Relaxed crystal structures

ScHf5N5 (C2/m), relaxed in LDA:
{"group": "C2/m", "cell": {"a": 9.964, "b": 4.46, "c": 6.292, "beta": 108.64}, "sites": [["Sc", "2a", 0, 0, 0], ["Hf", "2c", 0, 0, 0.5], ["Hf", "4i", 0.3298, 0, 0.161], ["Hf", "4i", 0.33, 0, 0.6707], ["N", "2b", 0, 0.5, 0], ["N", "4i", 0.1662, 0, 0.3327], ["N", "4i", 0.1679, 0, 0.8351]]}
